Relaxed structures from a DFT study of these cases:
- a single Ir adatom on TiN(111), with a full layer of F in the places of the next N
- a 2-atom Ir cluster on TiN(111), with a full layer of F in the places of the next N
- a 3-atom Ir cluster on TiN(111), with a full layer of F in the places of the next N

They can include metastable forms and reference structures, such as a clean host or a free molecule. Learned potentials proposed many of the starting structures, and made any amorphous part.

A slab (F12IrN36O12Ti48), relaxed in r2SCAN+rVV10 with the first 48 atoms held:
109
Lattice="10.3475 0 0 -5.1737 8.9612 0 0 0 27.9" pbc="T T F"
O 1.725 0 2
O 6.898 0 2
O -0.862 1.494 2
O 4.311 1.494 2
O 1.725 2.987 2
O 6.898 2.987 2
O -0.862 4.481 2
O 4.311 4.481 2
O -3.449 5.974 2
O 1.725 5.974 2
O -0.862 7.468 2
O 4.311 7.468 2
Ti 3.449 0 2.95
Ti 8.623 0 2.95
Ti 0.862 1.494 2.95
Ti 6.036 1.494 2.95
Ti -1.725 2.987 2.95
Ti 3.449 2.987 2.95
Ti 0.862 4.481 2.95
Ti 6.036 4.481 2.95
Ti -1.725 5.974 2.95
Ti 3.449 5.974 2.95
Ti -4.312 7.468 2.95
Ti 0.862 7.468 2.95
N 0 0 4.17
N 5.174 0 4.17
N 2.587 1.494 4.17
N 7.761 1.494 4.17
N 0 2.987 4.17
N 5.174 2.987 4.17
N -2.587 4.481 4.17
N 2.587 4.481 4.17
N 0 5.974 4.17
N 5.174 5.974 4.17
N -2.587 7.468 4.17
N 2.587 7.468 4.17
Ti 1.725 0 5.389
Ti 6.898 0 5.389
Ti -0.862 1.494 5.389
Ti 4.311 1.494 5.389
Ti 1.725 2.987 5.389
Ti 6.898 2.987 5.389
Ti -0.862 4.481 5.389
Ti 4.311 4.481 5.389
Ti -3.449 5.974 5.389
Ti 1.725 5.974 5.389
Ti -0.862 7.468 5.389
Ti 4.311 7.468 5.389
N 3.448 0.003 6.622
N 8.621 0.002 6.626
N 0.847 1.493 6.62
N 6.038 1.493 6.626
N 3.448 2.984 6.621
N 8.622 2.985 6.627
N 0.86 4.483 6.621
N 6.043 4.468 6.62
N -1.721 5.974 6.621
N 3.452 5.975 6.622
N 0.87 7.48 6.62
N 6.034 7.465 6.621
Ti 5.165 0.002 7.863
Ti 2.566 1.494 7.862
Ti 7.76 1.492 7.903
Ti 0.005 2.998 7.863
Ti 5.164 2.985 7.862
Ti -2.58 4.49 7.863
Ti 2.585 4.48 7.863
Ti 0.009 5.99 7.861
Ti 5.184 5.957 7.862
Ti -2.587 7.466 7.862
Ti 2.592 7.461 7.863
Ti 5.177 8.951 7.862
N 1.711 0.002 9.06
N 6.903 0.009 9.115
N 4.323 1.493 9.098
N 9.475 1.493 9.115
N 1.711 2.985 9.058
N 6.903 2.978 9.115
N -0.868 4.471 9.099
N 4.32 4.47 9.06
N 1.727 5.986 9.059
N 6.903 5.962 9.058
N -0.853 7.476 9.059
N 4.305 7.478 9.098
Ti 3.423 2.995 10.145
Ti 0.882 4.495 10.146
Ti 3.45 5.949 10.145
Ti -1.722 5.999 10.146
Ti -4.292 7.448 10.145
Ti -1.747 8.949 10.145
Ti 0.862 1.496 10.169
Ti 6.038 4.481 10.169
Ti 0.863 7.47 10.171
Ti 8.578 0.076 10.325
Ti 6.124 1.492 10.325
Ti 8.579 2.911 10.323
F 2.592 1.491 11.389
F 0.092 3.049 11.396
F 5.074 3.036 11.391
F 2.587 4.48 11.404
F -2.579 4.592 11.396
F -0.003 5.97 11.389
F 5.17 5.977 11.39
F 2.595 7.355 11.396
F -2.587 7.468 11.404
F -5.081 8.899 11.391
F -0.102 8.912 11.396
Ir 7.761 1.494 12.063
F 7.762 1.495 13.971

A slab (F12IrN36O12Ti48), relaxed in RPBE with the first 48 atoms held:
109
Lattice="10.3475 0 0 -5.1737 8.9612 0 0 0 27.9" pbc="T T F"
O 1.725 0 2
O 6.898 0 2
O -0.862 1.494 2
O 4.311 1.494 2
O 1.725 2.987 2
O 6.898 2.987 2
O -0.862 4.481 2
O 4.311 4.481 2
O -3.449 5.974 2
O 1.725 5.974 2
O -0.862 7.468 2
O 4.311 7.468 2
Ti 3.449 0 2.95
Ti 8.623 0 2.95
Ti 0.862 1.494 2.95
Ti 6.036 1.494 2.95
Ti -1.725 2.987 2.95
Ti 3.449 2.987 2.95
Ti 0.862 4.481 2.95
Ti 6.036 4.481 2.95
Ti -1.725 5.974 2.95
Ti 3.449 5.974 2.95
Ti -4.312 7.468 2.95
Ti 0.862 7.468 2.95
N 0 0 4.17
N 5.174 0 4.17
N 2.587 1.494 4.17
N 7.761 1.494 4.17
N 0 2.987 4.17
N 5.174 2.987 4.17
N -2.587 4.481 4.17
N 2.587 4.481 4.17
N 0 5.974 4.17
N 5.174 5.974 4.17
N -2.587 7.468 4.17
N 2.587 7.468 4.17
Ti 1.725 0 5.389
Ti 6.898 0 5.389
Ti -0.862 1.494 5.389
Ti 4.311 1.494 5.389
Ti 1.725 2.987 5.389
Ti 6.898 2.987 5.389
Ti -0.862 4.481 5.389
Ti 4.311 4.481 5.389
Ti -3.449 5.974 5.389
Ti 1.725 5.974 5.389
Ti -0.862 7.468 5.389
Ti 4.311 7.468 5.389
N 3.448 0.003 6.655
N 8.622 0.003 6.661
N 0.848 1.494 6.654
N 6.039 1.494 6.661
N 3.448 2.985 6.655
N 8.622 2.985 6.661
N 0.86 4.483 6.655
N 6.043 4.468 6.654
N -1.721 5.974 6.655
N 3.452 5.974 6.655
N 0.87 7.481 6.654
N 6.034 7.466 6.655
Ti 5.164 0.004 7.915
Ti 2.566 1.494 7.911
Ti 0.003 2.998 7.915
Ti 5.164 2.984 7.915
Ti -2.579 4.488 7.915
Ti 2.586 4.48 7.911
Ti 0.01 5.992 7.912
Ti 5.185 5.957 7.911
Ti -2.587 7.467 7.91
Ti 2.594 7.462 7.915
Ti 5.176 8.951 7.915
Ti 7.76 1.493 7.958
N 1.712 0.002 9.135
N 1.712 2.986 9.133
N 4.319 4.47 9.135
N 1.729 5.986 9.135
N 6.903 5.962 9.133
N -0.854 7.478 9.135
N 6.904 0.009 9.194
N 4.32 1.494 9.177
N 9.475 1.494 9.195
N 6.903 2.979 9.195
N -0.866 4.474 9.177
N 4.308 7.475 9.177
Ti 3.424 2.997 10.243
Ti 0.883 4.494 10.243
Ti 3.452 5.95 10.243
Ti -1.724 5.999 10.243
Ti -4.291 7.451 10.243
Ti -1.747 8.951 10.243
Ti 0.863 1.496 10.266
Ti 6.037 4.483 10.266
Ti 0.863 7.469 10.266
Ti 8.579 0.074 10.425
Ti 6.122 1.493 10.424
Ti 8.58 2.913 10.424
F 2.591 1.494 11.54
F 5.065 3.044 11.545
F 0.104 3.054 11.548
F -2.581 4.604 11.548
F -0.002 5.971 11.536
F 5.171 5.978 11.54
F 2.593 7.344 11.548
F -5.07 8.896 11.545
F -0.11 8.904 11.548
F 2.587 4.481 11.553
F -2.587 7.468 11.553
Ir 7.76 1.494 12.197
F 7.758 1.494 14.132

A slab (F12IrN36O12Ti48), relaxed in PBEsol with the first 48 atoms held:
109
Lattice="10.3475 0 0 -5.1737 8.9612 0 0 0 27.9" pbc="T T F"
O 1.725 0 2
O 6.898 0 2
O -0.862 1.494 2
O 4.311 1.494 2
O 1.725 2.987 2
O 6.898 2.987 2
O -0.862 4.481 2
O 4.311 4.481 2
O -3.449 5.974 2
O 1.725 5.974 2
O -0.862 7.468 2
O 4.311 7.468 2
Ti 3.449 0 2.95
Ti 8.623 0 2.95
Ti 0.862 1.494 2.95
Ti 6.036 1.494 2.95
Ti -1.725 2.987 2.95
Ti 3.449 2.987 2.95
Ti 0.862 4.481 2.95
Ti 6.036 4.481 2.95
Ti -1.725 5.974 2.95
Ti 3.449 5.974 2.95
Ti -4.312 7.468 2.95
Ti 0.862 7.468 2.95
N 0 0 4.17
N 5.174 0 4.17
N 2.587 1.494 4.17
N 7.761 1.494 4.17
N 0 2.987 4.17
N 5.174 2.987 4.17
N -2.587 4.481 4.17
N 2.587 4.481 4.17
N 0 5.974 4.17
N 5.174 5.974 4.17
N -2.587 7.468 4.17
N 2.587 7.468 4.17
Ti 1.725 0 5.389
Ti 6.898 0 5.389
Ti -0.862 1.494 5.389
Ti 4.311 1.494 5.389
Ti 1.725 2.987 5.389
Ti 6.898 2.987 5.389
Ti -0.862 4.481 5.389
Ti 4.311 4.481 5.389
Ti -3.449 5.974 5.389
Ti 1.725 5.974 5.389
Ti -0.862 7.468 5.389
Ti 4.311 7.468 5.389
N 3.447 0.003 6.607
N 8.622 0.002 6.613
N 0.848 1.494 6.606
N 6.037 1.494 6.613
N 3.448 2.985 6.607
N 8.622 2.986 6.613
N 0.861 4.484 6.608
N 6.043 4.468 6.606
N -1.721 5.975 6.607
N 3.452 5.973 6.607
N 0.87 7.48 6.607
N 6.035 7.465 6.607
Ti 5.163 0.003 7.838
Ti 2.568 1.494 7.837
Ti 0.003 2.997 7.838
Ti 5.164 2.985 7.838
Ti -2.58 4.488 7.838
Ti 2.587 4.48 7.838
Ti 0.01 5.992 7.837
Ti 5.183 5.958 7.836
Ti -2.587 7.467 7.838
Ti 2.594 7.46 7.838
Ti 5.177 8.952 7.838
Ti 7.761 1.494 7.868
N 1.712 0.002 9.028
N 1.713 2.986 9.027
N 4.319 4.471 9.029
N 1.729 5.985 9.029
N 6.903 5.963 9.027
N -0.855 7.477 9.029
N 6.904 0.009 9.075
N 4.323 1.494 9.066
N 9.475 1.493 9.077
N 6.903 2.978 9.077
N -0.868 4.472 9.066
N 4.306 7.478 9.065
Ti 0.863 1.495 10.125
Ti 3.428 2.994 10.104
Ti 0.879 4.493 10.103
Ti 6.037 4.482 10.125
Ti -1.723 5.995 10.103
Ti 3.454 5.954 10.103
Ti -4.295 7.453 10.103
Ti 0.864 7.47 10.124
Ti -1.745 8.955 10.103
Ti 8.579 0.074 10.268
Ti 6.122 1.493 10.267
Ti 8.58 2.913 10.267
F -0.002 5.971 11.347
F 2.592 1.494 11.351
F 0.092 3.045 11.355
F 5.078 3.039 11.353
F 2.587 4.482 11.359
F -2.583 4.589 11.355
F 5.172 5.979 11.351
F 2.591 7.359 11.354
F -2.586 7.469 11.359
F -5.081 8.904 11.353
F -0.096 8.91 11.354
Ir 7.761 1.494 12.005
F 7.759 1.495 13.909

A slab (F12Ir2N36O12Ti48), relaxed in r2SCAN+rVV10 with the first 48 atoms held:
110
Lattice="10.3475 0 0 -5.1737 8.9612 0 0 0 27.9" pbc="T T F"
O 1.725 0 2
O 6.898 0 2
O -0.862 1.494 2
O 4.311 1.494 2
O 1.725 2.987 2
O 6.898 2.987 2
O -0.862 4.481 2
O 4.311 4.481 2
O -3.449 5.974 2
O 1.725 5.974 2
O -0.862 7.468 2
O 4.311 7.468 2
Ti 3.449 0 2.95
Ti 8.623 0 2.95
Ti 0.862 1.494 2.95
Ti 6.036 1.494 2.95
Ti -1.725 2.987 2.95
Ti 3.449 2.987 2.95
Ti 0.862 4.481 2.95
Ti 6.036 4.481 2.95
Ti -1.725 5.974 2.95
Ti 3.449 5.974 2.95
Ti -4.312 7.468 2.95
Ti 0.862 7.468 2.95
N 0 0 4.17
N 5.174 0 4.17
N 2.587 1.494 4.17
N 7.761 1.494 4.17
N 0 2.987 4.17
N 5.174 2.987 4.17
N -2.587 4.481 4.17
N 2.587 4.481 4.17
N 0 5.974 4.17
N 5.174 5.974 4.17
N -2.587 7.468 4.17
N 2.587 7.468 4.17
Ti 1.725 0 5.389
Ti 6.898 0 5.389
Ti -0.862 1.494 5.389
Ti 4.311 1.494 5.389
Ti 1.725 2.987 5.389
Ti 6.898 2.987 5.389
Ti -0.862 4.481 5.389
Ti 4.311 4.481 5.389
Ti -3.449 5.974 5.389
Ti 1.725 5.974 5.389
Ti -0.862 7.468 5.389
Ti 4.311 7.468 5.389
N 0.848 1.488 6.609
N 6.037 1.503 6.624
N 3.444 2.987 6.621
N 8.619 2.987 6.621
N 0.848 4.487 6.609
N 6.037 4.471 6.624
N -1.723 5.977 6.625
N 3.454 5.979 6.621
N 0.867 7.479 6.623
N 6.041 7.457 6.623
N -1.72 8.957 6.621
N 3.45 8.958 6.625
Ti 2.567 1.479 7.834
Ti 2.567 4.495 7.835
Ti 5.182 0.018 7.859
Ti 7.755 1.475 7.866
Ti 0.009 2.987 7.862
Ti 5.137 2.987 7.855
Ti -2.592 4.5 7.866
Ti 0.007 5.993 7.86
Ti 5.182 5.956 7.859
Ti -2.581 7.467 7.884
Ti 2.592 7.469 7.885
Ti 5.181 8.943 7.861
N 1.707 2.987 9.027
N 1.718 5.991 9.044
N -3.456 8.943 9.045
N 6.896 0.031 9.121
N -0.848 1.48 9.071
N 4.329 1.5 9.091
N 6.894 2.987 9.093
N -0.848 4.495 9.071
N 4.329 4.474 9.091
N 6.896 5.943 9.12
N -0.87 7.453 9.102
N 4.304 7.483 9.102
Ti 3.429 0.016 10.135
Ti 0.898 1.467 10.149
Ti 3.389 2.987 10.12
Ti 0.898 4.506 10.149
Ti 3.429 5.958 10.134
Ti -1.699 2.987 10.184
Ti -4.305 7.457 10.164
Ti 0.869 7.478 10.164
Ti 8.606 0.102 10.27
Ti -1.741 5.872 10.271
Ti 6.155 1.528 10.364
Ti 6.155 4.447 10.364
F 0.182 2.987 11.348
F 2.589 1.49 11.392
F 4.954 2.987 11.377
F 2.589 4.485 11.392
F 0.066 5.992 11.393
F 5.089 6.001 11.37
F 2.6 7.407 11.362
F -2.574 7.529 11.362
F -5.108 8.943 11.393
F -0.084 8.934 11.37
Ir 7.691 1.698 12.112
Ir 7.692 4.278 12.112
F 7.887 0.244 13.347
F -2.461 5.73 13.35

A slab (F12Ir2N36O12Ti48), relaxed in r2SCAN+rVV10 with the first 48 atoms held:
110
Lattice="10.3475 0 0 -5.1737 8.9612 0 0 0 27.9" pbc="T T F"
O 1.725 0 2
O 6.898 0 2
O -0.862 1.494 2
O 4.311 1.494 2
O 1.725 2.987 2
O 6.898 2.987 2
O -0.862 4.481 2
O 4.311 4.481 2
O -3.449 5.974 2
O 1.725 5.974 2
O -0.862 7.468 2
O 4.311 7.468 2
Ti 3.449 0 2.95
Ti 8.623 0 2.95
Ti 0.862 1.494 2.95
Ti 6.036 1.494 2.95
Ti -1.725 2.987 2.95
Ti 3.449 2.987 2.95
Ti 0.862 4.481 2.95
Ti 6.036 4.481 2.95
Ti -1.725 5.974 2.95
Ti 3.449 5.974 2.95
Ti -4.312 7.468 2.95
Ti 0.862 7.468 2.95
N 0 0 4.17
N 5.174 0 4.17
N 2.587 1.494 4.17
N 7.761 1.494 4.17
N 0 2.987 4.17
N 5.174 2.987 4.17
N -2.587 4.481 4.17
N 2.587 4.481 4.17
N 0 5.974 4.17
N 5.174 5.974 4.17
N -2.587 7.468 4.17
N 2.587 7.468 4.17
Ti 1.725 0 5.389
Ti 6.898 0 5.389
Ti -0.862 1.494 5.389
Ti 4.311 1.494 5.389
Ti 1.725 2.987 5.389
Ti 6.898 2.987 5.389
Ti -0.862 4.481 5.389
Ti 4.311 4.481 5.389
Ti -3.449 5.974 5.389
Ti 1.725 5.974 5.389
Ti -0.862 7.468 5.389
Ti 4.311 7.468 5.389
N 3.466 0.006 6.612
N 8.616 0.002 6.623
N 0.866 1.51 6.606
N 6.036 1.491 6.632
N 3.453 2.99 6.625
N 8.606 2.985 6.622
N 0.861 4.483 6.617
N 6.025 4.477 6.627
N -1.726 5.966 6.622
N 3.454 5.972 6.619
N -4.309 7.467 6.613
N 0.866 7.463 6.624
Ti 0.012 0.021 7.826
Ti 2.578 1.479 7.844
Ti -0.023 2.994 7.843
Ti 5.186 6.003 7.848
Ti -2.572 7.474 7.834
Ti 7.745 1.488 7.897
Ti 5.193 2.971 7.891
Ti 2.574 4.504 7.867
Ti 7.741 4.477 7.862
Ti -0.006 5.965 7.876
Ti 2.592 7.456 7.858
Ti 0.018 8.958 7.879
N 1.732 0.011 9.007
N -0.869 1.512 9.037
N 6.883 0.033 9.135
N 4.339 1.466 9.108
N 1.701 2.989 9.066
N 6.87 2.986 9.145
N -0.829 4.483 9.089
N 4.304 4.487 9.083
N 1.749 5.963 9.105
N 6.875 5.953 9.085
N 4.313 7.443 9.073
N -0.847 7.463 9.058
Ti 0.836 1.464 10.133
Ti -1.723 3.013 10.149
Ti -1.741 5.978 10.13
Ti -4.279 7.521 10.114
Ti -1.749 8.927 10.137
Ti 3.495 8.955 10.113
Ti 3.429 2.973 10.173
Ti 0.884 7.447 10.164
Ti 5.93 4.417 10.32
Ti 0.977 4.465 10.284
Ti 5.99 1.572 10.425
Ti 3.411 5.88 10.353
F 8.032 1.462 11.345
F 2.482 1.34 11.361
F -0.031 2.944 11.37
F -2.547 4.524 11.384
F -0.08 5.984 11.364
F 5.278 6.177 11.375
F -2.589 7.453 11.381
F 2.614 7.594 11.382
F -0.096 8.812 11.373
F -5.161 8.954 11.38
Ir 4.783 3.246 12.067
Ir 2.628 4.579 12.144
F 6.088 1.798 12.547
F 1.499 5.223 13.55

A slab (F12Ir2N36O12Ti48), relaxed in RPBE with the first 48 atoms held:
110
Lattice="10.3475 0 0 -5.1737 8.9612 0 0 0 27.9" pbc="T T F"
O 1.725 0 2
O 6.898 0 2
O -0.862 1.494 2
O 4.311 1.494 2
O 1.725 2.987 2
O 6.898 2.987 2
O -0.862 4.481 2
O 4.311 4.481 2
O -3.449 5.974 2
O 1.725 5.974 2
O -0.862 7.468 2
O 4.311 7.468 2
Ti 3.449 0 2.95
Ti 8.623 0 2.95
Ti 0.862 1.494 2.95
Ti 6.036 1.494 2.95
Ti -1.725 2.987 2.95
Ti 3.449 2.987 2.95
Ti 0.862 4.481 2.95
Ti 6.036 4.481 2.95
Ti -1.725 5.974 2.95
Ti 3.449 5.974 2.95
Ti -4.312 7.468 2.95
Ti 0.862 7.468 2.95
N 0 0 4.17
N 5.174 0 4.17
N 2.587 1.494 4.17
N 7.761 1.494 4.17
N 0 2.987 4.17
N 5.174 2.987 4.17
N -2.587 4.481 4.17
N 2.587 4.481 4.17
N 0 5.974 4.17
N 5.174 5.974 4.17
N -2.587 7.468 4.17
N 2.587 7.468 4.17
Ti 1.725 0 5.389
Ti 6.898 0 5.389
Ti -0.862 1.494 5.389
Ti 4.311 1.494 5.389
Ti 1.725 2.987 5.389
Ti 6.898 2.987 5.389
Ti -0.862 4.481 5.389
Ti 4.311 4.481 5.389
Ti -3.449 5.974 5.389
Ti 1.725 5.974 5.389
Ti -0.862 7.468 5.389
Ti 4.311 7.468 5.389
N 0.85 1.489 6.644
N 0.85 4.486 6.644
N 6.037 1.503 6.658
N 3.445 2.987 6.655
N 8.619 2.987 6.655
N 6.037 4.471 6.658
N -1.723 5.976 6.659
N 3.453 5.98 6.656
N 0.867 7.479 6.657
N 6.04 7.457 6.657
N -1.72 8.956 6.656
N 3.45 8.96 6.659
Ti 5.183 0.022 7.913
Ti 2.568 1.478 7.886
Ti 7.755 1.478 7.92
Ti 0.005 2.987 7.913
Ti 5.14 2.987 7.913
Ti -2.592 4.496 7.92
Ti 2.568 4.497 7.886
Ti 0.008 5.994 7.911
Ti 5.183 5.952 7.912
Ti -2.58 7.465 7.935
Ti 2.594 7.47 7.935
Ti 5.182 8.942 7.911
N -0.847 1.481 9.145
N 1.71 2.987 9.104
N -0.848 4.494 9.145
N 1.72 5.991 9.119
N -3.454 8.945 9.119
N 6.898 0.031 9.2
N 4.327 1.499 9.17
N 6.895 2.987 9.178
N 4.327 4.476 9.17
N 6.898 5.944 9.2
N -0.87 7.451 9.18
N 4.304 7.484 9.18
Ti 3.43 0.011 10.23
Ti 0.897 1.47 10.246
Ti 3.397 2.987 10.218
Ti 0.896 4.504 10.246
Ti 3.43 5.964 10.23
Ti -1.699 2.987 10.276
Ti -4.307 7.463 10.256
Ti 0.867 7.473 10.256
Ti 8.603 0.12 10.378
Ti -1.744 5.855 10.378
Ti 6.156 1.525 10.465
Ti 6.156 4.45 10.465
F 2.589 1.482 11.536
F 0.208 2.987 11.5
F 4.94 2.987 11.538
F 2.589 4.492 11.536
F 0.073 5.995 11.544
F 5.084 6.015 11.518
F 2.597 7.412 11.511
F -2.576 7.524 11.511
F -5.101 8.941 11.544
F -0.09 8.92 11.518
Ir 7.694 1.695 12.269
Ir 7.694 4.277 12.268
F 7.833 0.332 13.639
F -2.513 5.643 13.635

A slab (F12Ir2N36O12Ti48), relaxed in PBEsol with the first 48 atoms held:
110
Lattice="10.3475 0 0 -5.1737 8.9612 0 0 0 27.9" pbc="T T F"
O 1.725 0 2
O 6.898 0 2
O -0.862 1.494 2
O 4.311 1.494 2
O 1.725 2.987 2
O 6.898 2.987 2
O -0.862 4.481 2
O 4.311 4.481 2
O -3.449 5.974 2
O 1.725 5.974 2
O -0.862 7.468 2
O 4.311 7.468 2
Ti 3.449 0 2.95
Ti 8.623 0 2.95
Ti 0.862 1.494 2.95
Ti 6.036 1.494 2.95
Ti -1.725 2.987 2.95
Ti 3.449 2.987 2.95
Ti 0.862 4.481 2.95
Ti 6.036 4.481 2.95
Ti -1.725 5.974 2.95
Ti 3.449 5.974 2.95
Ti -4.312 7.468 2.95
Ti 0.862 7.468 2.95
N 0 0 4.17
N 5.174 0 4.17
N 2.587 1.494 4.17
N 7.761 1.494 4.17
N 0 2.987 4.17
N 5.174 2.987 4.17
N -2.587 4.481 4.17
N 2.587 4.481 4.17
N 0 5.974 4.17
N 5.174 5.974 4.17
N -2.587 7.468 4.17
N 2.587 7.468 4.17
Ti 1.725 0 5.389
Ti 6.898 0 5.389
Ti -0.862 1.494 5.389
Ti 4.311 1.494 5.389
Ti 1.725 2.987 5.389
Ti 6.898 2.987 5.389
Ti -0.862 4.481 5.389
Ti 4.311 4.481 5.389
Ti -3.449 5.974 5.389
Ti 1.725 5.974 5.389
Ti -0.862 7.468 5.389
Ti 4.311 7.468 5.389
N 0.849 1.487 6.597
N 6.036 1.502 6.611
N 3.443 2.987 6.607
N 8.619 2.987 6.607
N 0.849 4.487 6.597
N 6.036 4.472 6.611
N -1.723 5.978 6.611
N 3.453 5.979 6.609
N 0.867 7.478 6.61
N 6.04 7.457 6.61
N -1.721 8.956 6.609
N 3.451 8.958 6.611
Ti 5.18 0.017 7.837
Ti 2.568 1.48 7.813
Ti 7.757 1.477 7.839
Ti 0.009 2.987 7.835
Ti 5.139 2.987 7.829
Ti -2.591 4.497 7.839
Ti 2.568 4.495 7.814
Ti 0.006 5.994 7.839
Ti 5.18 5.958 7.837
Ti 5.18 8.942 7.839
Ti -2.582 7.465 7.859
Ti 2.592 7.471 7.859
N -0.849 1.479 9.036
N 1.708 2.987 8.998
N -0.849 4.495 9.036
N 1.719 5.99 9.016
N -3.454 8.945 9.016
N 6.898 0.031 9.087
N 4.327 1.5 9.059
N 6.894 2.987 9.054
N 4.327 4.474 9.059
N 6.898 5.944 9.087
N -0.871 7.451 9.071
N 4.303 7.485 9.071
Ti 3.432 0.01 10.094
Ti 0.891 1.473 10.105
Ti -1.697 2.987 10.13
Ti 3.394 2.987 10.08
Ti 0.892 4.502 10.105
Ti 3.432 5.965 10.094
Ti -4.306 7.459 10.122
Ti 0.868 7.477 10.122
Ti 8.605 0.103 10.226
Ti -1.742 5.872 10.226
Ti 6.147 1.528 10.304
Ti 6.147 4.446 10.304
F 2.586 1.487 11.346
F 0.182 2.987 11.313
F 4.955 2.987 11.342
F 2.586 4.487 11.346
F 5.093 6.005 11.332
F 2.596 7.412 11.328
F -2.577 7.523 11.328
F -0.081 8.93 11.332
F 0.064 5.989 11.353
F -5.109 8.946 11.352
Ir 7.686 1.71 12.061
Ir 7.686 4.265 12.061
F 7.846 0.298 13.339
F -2.501 5.676 13.34

A slab (F12Ir3N36O12Ti48, net moment 0.8 μB), relaxed in r2SCAN+rVV10 with the first 48 atoms held:
111
Lattice="10.3475 0 0 -5.1737 8.9612 0 0 0 27.9" pbc="T T F"
O 1.725 0 2
O 6.898 0 2
O -0.862 1.494 2
O 4.311 1.494 2
O 1.725 2.987 2
O 6.898 2.987 2
O -0.862 4.481 2
O 4.311 4.481 2
O -3.449 5.974 2
O 1.725 5.974 2
O -0.862 7.468 2
O 4.311 7.468 2
Ti 3.449 0 2.95
Ti 8.623 0 2.95
Ti 0.862 1.494 2.95
Ti 6.036 1.494 2.95
Ti -1.725 2.987 2.95
Ti 3.449 2.987 2.95
Ti 0.862 4.481 2.95
Ti 6.036 4.481 2.95
Ti -1.725 5.974 2.95
Ti 3.449 5.974 2.95
Ti -4.312 7.468 2.95
Ti 0.862 7.468 2.95
N 0 0 4.17
N 5.174 0 4.17
N 2.587 1.494 4.17
N 7.761 1.494 4.17
N 0 2.987 4.17
N 5.174 2.987 4.17
N -2.587 4.481 4.17
N 2.587 4.481 4.17
N 0 5.974 4.17
N 5.174 5.974 4.17
N -2.587 7.468 4.17
N 2.587 7.468 4.17
Ti 1.725 0 5.389
Ti 6.898 0 5.389
Ti -0.862 1.494 5.389
Ti 4.311 1.494 5.389
Ti 1.725 2.987 5.389
Ti 6.898 2.987 5.389
Ti -0.862 4.481 5.389
Ti 4.311 4.481 5.389
Ti -3.449 5.974 5.389
Ti 1.725 5.974 5.389
Ti -0.862 7.468 5.389
Ti 4.311 7.468 5.389
N 8.626 0.009 6.618
N 0.865 1.49 6.622
N 6.042 1.501 6.618
N -1.719 2.997 6.624
N 3.44 2.989 6.618
N 0.851 4.481 6.624
N 6.031 4.481 6.622
N -1.719 5.965 6.624
N 3.44 5.973 6.618
N -4.305 7.461 6.618
N 0.865 7.472 6.622
N -1.721 8.952 6.618
Ti 5.183 0.017 7.857
Ti 2.596 1.477 7.858
Ti 7.774 1.517 7.867
Ti 0.013 2.965 7.86
Ti 5.155 2.988 7.857
Ti 2.561 4.481 7.866
Ti 7.735 4.481 7.86
Ti 0.013 5.997 7.86
Ti 5.155 5.974 7.858
Ti -2.574 7.445 7.866
Ti 2.596 7.485 7.857
Ti -5.164 8.945 7.857
N 4.312 1.494 9.042
N 4.311 7.468 9.042
N 1.705 0.034 9.092
N -0.859 1.498 9.084
N 1.719 2.987 9.084
N 6.901 2.992 9.085
N -0.862 4.481 9.091
N 4.351 4.481 9.092
N -3.447 5.969 9.085
N 1.719 5.975 9.084
N -0.859 7.463 9.084
N 1.705 8.927 9.092
Ti 3.451 0.012 10.136
Ti 6.025 1.489 10.136
Ti 3.459 2.98 10.136
Ti 3.459 5.982 10.136
Ti 6.025 7.473 10.136
Ti 3.451 8.95 10.136
Ti 0.805 1.592 10.274
Ti -1.704 3.023 10.287
Ti 0.821 4.481 10.287
Ti 6.15 4.481 10.275
Ti -1.704 5.939 10.287
Ti 0.805 7.369 10.274
F 5.144 0.069 11.352
F 7.682 1.358 11.358
F 2.662 1.485 11.352
F 5.129 2.926 11.352
F 2.744 4.481 11.358
F 5.129 6.036 11.352
F 2.662 7.476 11.352
F -2.665 7.604 11.358
F 5.143 8.892 11.352
Ir -0.128 3.211 12.204
Ir -2.328 4.481 12.203
Ir -0.128 5.752 12.203
F 0.724 1.734 13.076
F 6.312 4.48 13.072
F 0.724 7.228 13.077
